Relaxed structures: R-3m PdCoO2(01-12) on Fm-3m CaO(100)

6 cells of PdCoO2(01-12) on 9 of CaO(100), with [6-4-21] along [011]; the film is strained by +2.7% and −2.9% in the plane and +0.1% along its normal. The learned potential PET-MAD placed the film on the substrate, for up to three pairs of terminations. DFT then relaxed up to 6 Å on each side of the interface, with the rest of the substrate held and the rest of the film rigid, and the same atoms of each slab alone.

The interface (72 Ca, 30 Co, 132 O and 30 Pd atoms), relaxed in r2SCAN+rVV10:
264
Lattice="-10.1675 0 0 -3.3892 -10.1675 0 0 0 43.2" pbc="T T F"
Ca -11.861 -8.476 6.833
Ca -8.472 -8.476 6.833
Ca -5.083 -8.476 6.833
Ca -11.861 -5.087 6.833
Ca -8.472 -5.087 6.833
Ca -5.083 -5.087 6.833
Ca -8.472 -1.698 6.833
Ca -5.083 -1.698 6.833
Ca -1.694 -1.698 6.833
O -10.168 -6.781 6.864
O -6.779 -6.781 6.864
O -3.39 -6.781 6.864
O -10.168 -3.392 6.864
O -6.779 -3.392 6.864
O -3.39 -3.392 6.864
O -6.779 -0.003 6.864
O -3.39 -0.003 6.864
O -0.001 -0.003 6.864
O -11.863 -8.473 9.209
O -8.474 -8.473 9.209
O -5.085 -8.473 9.209
Ca -10.167 -6.779 9.199
Ca -6.778 -6.779 9.199
Ca -3.389 -6.779 9.199
O -8.474 -5.084 9.209
O -5.085 -5.084 9.209
O -1.695 -5.084 9.209
Ca -10.167 -3.39 9.199
Ca -6.778 -3.39 9.199
Ca -3.389 -3.39 9.199
O -8.474 -1.695 9.209
O -5.085 -1.695 9.209
O -1.695 -1.695 9.209
Ca -10.167 -0.001 9.199
Ca -6.778 -0.001 9.199
Ca -3.389 -0.001 9.199
Ca -11.862 -8.473 11.591
Ca -8.473 -8.473 11.591
Ca -5.084 -8.473 11.591
O -10.168 -6.778 11.591
O -6.778 -6.778 11.591
O -3.389 -6.778 11.591
Ca -8.473 -5.084 11.591
Ca -5.084 -5.084 11.591
Ca -1.695 -5.084 11.591
O -10.168 -3.389 11.591
O -6.778 -3.389 11.591
O -3.389 -3.389 11.591
Ca -8.473 -1.695 11.591
Ca -5.084 -1.695 11.591
Ca -1.695 -1.695 11.591
O -6.778 0 11.591
O -3.389 0 11.591
O 0 0 11.591
O -11.862 -8.473 13.988
O -8.473 -8.473 13.988
O -5.084 -8.473 13.988
Ca -10.168 -6.778 13.988
Ca -6.778 -6.778 13.988
Ca -3.389 -6.778 13.988
O -8.473 -5.084 13.988
O -5.084 -5.084 13.988
O -1.695 -5.084 13.988
Ca -10.168 -3.389 13.988
Ca -6.778 -3.389 13.988
Ca -3.389 -3.389 13.988
O -8.473 -1.695 13.988
O -5.084 -1.695 13.988
O -1.695 -1.695 13.988
Ca -6.778 0 13.988
Ca -3.389 0 13.988
Ca 0 0 13.988
Ca -11.862 -8.473 16.384
Ca -8.473 -8.473 16.384
Ca -5.084 -8.473 16.384
O -10.168 -6.778 16.384
O -6.778 -6.778 16.384
O -3.389 -6.778 16.384
Ca -8.473 -5.084 16.384
Ca -5.084 -5.084 16.384
Ca -1.695 -5.084 16.384
O -10.168 -3.389 16.384
O -6.778 -3.389 16.384
O -3.389 -3.389 16.384
Ca -8.473 -1.695 16.384
Ca -5.084 -1.695 16.384
Ca -1.695 -1.695 16.384
O -6.778 0 16.384
O -3.389 0 16.384
O 0 0 16.384
O -11.862 -8.473 18.781
O -8.473 -8.473 18.781
O -5.084 -8.473 18.781
Ca -10.168 -6.778 18.781
Ca -6.778 -6.778 18.781
Ca -3.389 -6.778 18.781
O -8.473 -5.084 18.781
O -5.084 -5.084 18.781
O -1.695 -5.084 18.781
Ca -10.168 -3.389 18.781
Ca -6.778 -3.389 18.781
Ca -3.389 -3.389 18.781
O -8.473 -1.695 18.781
O -5.084 -1.695 18.781
O -1.695 -1.695 18.781
Ca -6.778 0 18.781
Ca -3.389 0 18.781
Ca 0 0 18.781
Ca -5.079 -8.476 21.135
Ca -8.47 -5.091 21.107
O -3.397 -0.018 21.136
O -10.166 -10.164 21.206
Ca -11.873 -8.478 21.198
Ca -8.468 -8.488 21.185
O -10.132 -6.778 21.228
O -3.382 -6.793 21.169
O -6.816 -6.748 21.208
Ca -5.07 -5.104 21.192
Ca -1.697 -5.094 21.157
O -10.124 -3.424 21.211
O -6.812 -3.432 21.214
O -3.384 -3.397 21.158
Ca -8.479 -1.699 21.176
Ca -5.073 -1.708 21.154
Ca -1.685 -1.711 21.179
O -10.155 -0.012 21.165
O -5.114 -8.535 23.346
O -11.857 -5.087 23.381
O -5.003 -1.76 23.433
O -8.503 -8.459 23.549
O -5.088 -5.088 23.542
Ca -3.358 -3.426 23.525
O -8.502 -1.665 23.468
Ca -3.384 -0.004 23.51
Ca -0.013 -0.002 23.52
O -11.889 -8.496 23.633
Ca -10.195 -6.793 23.573
Ca -6.724 -6.848 23.611
Ca -3.393 -6.779 23.644
Ca -6.776 -3.374 23.572
O -1.673 -1.712 23.556
Ca -6.756 -0.056 23.6
Ca -10.187 -3.417 23.673
O -8.358 -5.188 24.171
O -7.939 -3.114 25.822
O -6.875 -9.903 25.879
O -4.569 -8.195 25.935
O -2.386 -6.504 25.923
O -10.333 -4.796 25.854
O -5.816 -1.403 26.004
Co -8.501 -4.859 26.198
Co -5.111 -9.906 26.427
Pd -7.931 -8.301 26.365
Co -2.817 -8.23 26.434
Pd -9.003 -1.548 26.375
Co -4.024 -1.428 26.435
Pd -5.599 -6.604 26.483
Co -10.805 -6.472 26.466
Pd -3.399 -4.904 26.477
Pd -1.155 -3.2 26.472
Co -6.251 -3.121 26.493
Pd -10.173 -9.976 26.575
O -8.955 -6.629 26.837
O -13.432 -10.05 26.882
O -11.175 -8.294 26.938
O -6.673 -4.956 26.859
O -4.416 -3.23 26.926
O -2.181 -1.542 26.906
O -8.75 -4.505 28.127
O -5.36 -9.588 28.223
O -3.103 -7.899 28.235
O -4.236 -1.105 28.246
O -11.011 -6.186 28.264
O -6.505 -2.82 28.274
Co -3.558 -9.666 28.733
Pd -6.401 -7.964 28.724
Co -9.203 -6.252 28.703
Co -6.968 -4.587 28.706
Pd -9.766 -2.888 28.72
Co -2.435 -1.18 28.738
Pd -8.634 -9.642 28.776
Co -11.469 -7.953 28.755
Pd -4.126 -6.273 28.782
Pd -1.867 -4.567 28.773
Co -4.696 -2.876 28.758
Pd -7.537 -1.201 28.784
O -11.93 -9.727 29.276
O -9.662 -8.019 29.275
O -7.416 -6.339 29.25
O -5.156 -4.647 29.276
O -2.893 -2.942 29.275
O -0.628 -1.262 29.266
O -3.859 -9.269 30.561
O -11.768 -7.574 30.579
O -9.502 -5.875 30.551
O -7.252 -4.188 30.554
O -4.988 -2.49 30.578
O -2.727 -0.794 30.569
Co -12.224 -9.336 31.094
Pd -7.142 -9.336 31.094
Co -9.965 -7.641 31.094
Pd -4.883 -7.642 31.094
Co -7.705 -5.947 31.094
Pd -2.623 -5.947 31.094
Pd -10.531 -4.253 31.094
Co -5.446 -4.252 31.094
Pd -8.272 -2.558 31.094
Co -3.187 -2.558 31.094
Pd -6.013 -0.863 31.094
Co -0.927 -0.863 31.094
O -10.425 -9.402 31.628
O -8.165 -7.707 31.628
O -5.906 -6.012 31.628
O -3.646 -4.318 31.628
O -1.387 -2.623 31.628
O -9.295 -0.928 31.628
O -12.521 -8.943 32.915
O -10.262 -7.249 32.915
O -8.002 -5.554 32.915
O -5.743 -3.86 32.915
O -3.484 -2.165 32.915
O -1.224 -0.47 32.915
Pd -5.634 -9.008 33.428
Pd -3.375 -7.314 33.428
Pd -11.283 -5.619 33.428
Pd -9.024 -3.925 33.428
Pd -6.764 -2.23 33.428
Pd -4.505 -0.536 33.428
Co -10.724 -9.007 33.459
Co -8.465 -7.313 33.459
Co -6.205 -5.618 33.459
Co -3.946 -3.923 33.459
Co -1.686 -2.229 33.459
Co -9.594 -0.534 33.459
O -8.922 -9.074 33.968
O -6.662 -7.379 33.968
O -4.403 -5.685 33.968
O -2.143 -3.99 33.968
O -10.052 -2.296 33.968
O -7.792 -0.601 33.968
O -10.996 -8.642 35.318
O -8.736 -6.947 35.318
O -6.477 -5.253 35.318
O -4.218 -3.558 35.318
O -1.958 -1.864 35.318
O -9.866 -0.169 35.318
Pd -4.131 -8.654 35.734
Pd -12.039 -6.96 35.734
Pd -9.78 -5.265 35.734
Pd -7.521 -3.571 35.734
Pd -5.261 -1.876 35.734
Pd -3.002 -0.181 35.734
Co -9.149 -8.78 35.769
Co -6.89 -7.086 35.769
Co -4.63 -5.391 35.769
Co -2.371 -3.696 35.769
Co -10.279 -2.002 35.769
Co -8.02 -0.307 35.769
O -7.404 -8.767 36.316
O -5.145 -7.072 36.316
O -2.885 -5.377 36.316
O -10.794 -3.683 36.316
O -8.534 -1.988 36.316
O -6.275 -0.294 36.316

The strained slab of R-3m PdCoO2(01-12) alone (30 Co, 60 O and 30 Pd atoms), relaxed in r2SCAN+rVV10:
120
Lattice="-10.1675 0 0 -3.3892 -10.1675 0 0 0 24" pbc="T T F"
O -6.862 -9.944 6.793
O -4.603 -8.25 6.793
O -2.343 -6.555 6.793
O -10.251 -4.861 6.793
O -7.992 -3.166 6.793
O -5.732 -1.471 6.793
Co -5.111 -9.94 7.33
Co -2.852 -8.245 7.33
Co -10.76 -6.551 7.33
Co -8.501 -4.856 7.33
Co -6.241 -3.161 7.33
Co -3.982 -1.467 7.33
Pd -10.138 -10.056 7.36
Pd -7.879 -8.362 7.36
Pd -5.62 -6.667 7.36
Pd -3.36 -4.973 7.36
Pd -1.101 -3.278 7.36
Pd -9.009 -1.583 7.36
O -13.434 -10.072 7.798
O -11.175 -8.377 7.798
O -8.915 -6.683 7.798
O -6.656 -4.988 7.798
O -4.396 -3.294 7.798
O -2.137 -1.599 7.798
O -5.347 -9.634 9.132
O -3.087 -7.94 9.132
O -10.995 -6.245 9.132
O -8.736 -4.551 9.132
O -6.476 -2.856 9.132
O -4.217 -1.161 9.132
Co -3.544 -9.705 9.636
Co -11.452 -8.01 9.636
Co -9.193 -6.316 9.636
Co -6.933 -4.621 9.636
Co -4.674 -2.927 9.636
Co -2.414 -1.232 9.636
Pd -8.631 -9.705 9.662
Pd -6.371 -8.011 9.662
Pd -4.112 -6.316 9.662
Pd -1.852 -4.621 9.662
Pd -9.761 -2.927 9.662
Pd -7.501 -1.232 9.662
O -11.911 -9.773 10.174
O -9.651 -8.079 10.174
O -7.392 -6.384 10.175
O -5.133 -4.69 10.175
O -2.873 -2.995 10.175
O -0.614 -1.3 10.175
O -3.841 -9.313 11.469
O -11.749 -7.619 11.469
O -9.489 -5.924 11.469
O -7.23 -4.23 11.469
O -4.971 -2.535 11.469
O -2.711 -0.841 11.469
Co -12.207 -9.381 11.998
Pd -7.125 -9.382 11.999
Co -9.947 -7.687 11.998
Pd -4.865 -7.687 11.999
Co -7.688 -5.992 11.998
Pd -2.606 -5.992 11.999
Pd -10.514 -4.298 11.999
Co -5.428 -4.298 11.998
Pd -8.254 -2.603 11.999
Co -3.169 -2.603 11.998
Pd -5.995 -0.909 11.999
Co -0.91 -0.908 11.998
O -10.407 -9.447 12.533
O -8.148 -7.752 12.533
O -5.888 -6.058 12.533
O -3.629 -4.363 12.533
O -1.369 -2.668 12.533
O -9.277 -0.974 12.533
O -12.504 -8.989 13.82
O -10.244 -7.294 13.82
O -7.985 -5.599 13.82
O -5.725 -3.905 13.82
O -3.466 -2.21 13.82
O -1.206 -0.516 13.82
Pd -5.617 -9.054 14.332
Pd -3.357 -7.359 14.332
Pd -11.265 -5.665 14.332
Pd -9.006 -3.97 14.332
Pd -6.747 -2.276 14.332
Pd -4.487 -0.581 14.332
Co -10.706 -9.053 14.363
Co -8.447 -7.358 14.363
Co -6.187 -5.663 14.363
Co -3.928 -3.969 14.363
Co -1.669 -2.274 14.363
Co -9.577 -0.58 14.363
O -8.904 -9.119 14.872
O -6.645 -7.425 14.872
O -4.385 -5.73 14.872
O -2.126 -4.035 14.872
O -10.034 -2.341 14.872
O -7.775 -0.646 14.872
O -10.978 -8.687 16.222
O -8.719 -6.993 16.222
O -6.46 -5.298 16.222
O -4.2 -3.604 16.222
O -1.941 -1.909 16.222
O -9.849 -0.214 16.222
Pd -4.114 -8.7 16.638
Pd -12.022 -7.005 16.638
Pd -9.762 -5.31 16.638
Pd -7.503 -3.616 16.638
Pd -5.244 -1.921 16.638
Pd -2.984 -0.227 16.638
Co -9.132 -8.825 16.673
Co -6.872 -7.131 16.673
Co -4.613 -5.436 16.673
Co -2.353 -3.742 16.673
Co -10.261 -2.047 16.673
Co -8.002 -0.353 16.673
O -7.387 -8.812 17.221
O -5.127 -7.117 17.221
O -2.868 -5.423 17.221
O -10.776 -3.728 17.221
O -8.517 -2.034 17.221
O -6.257 -0.339 17.221
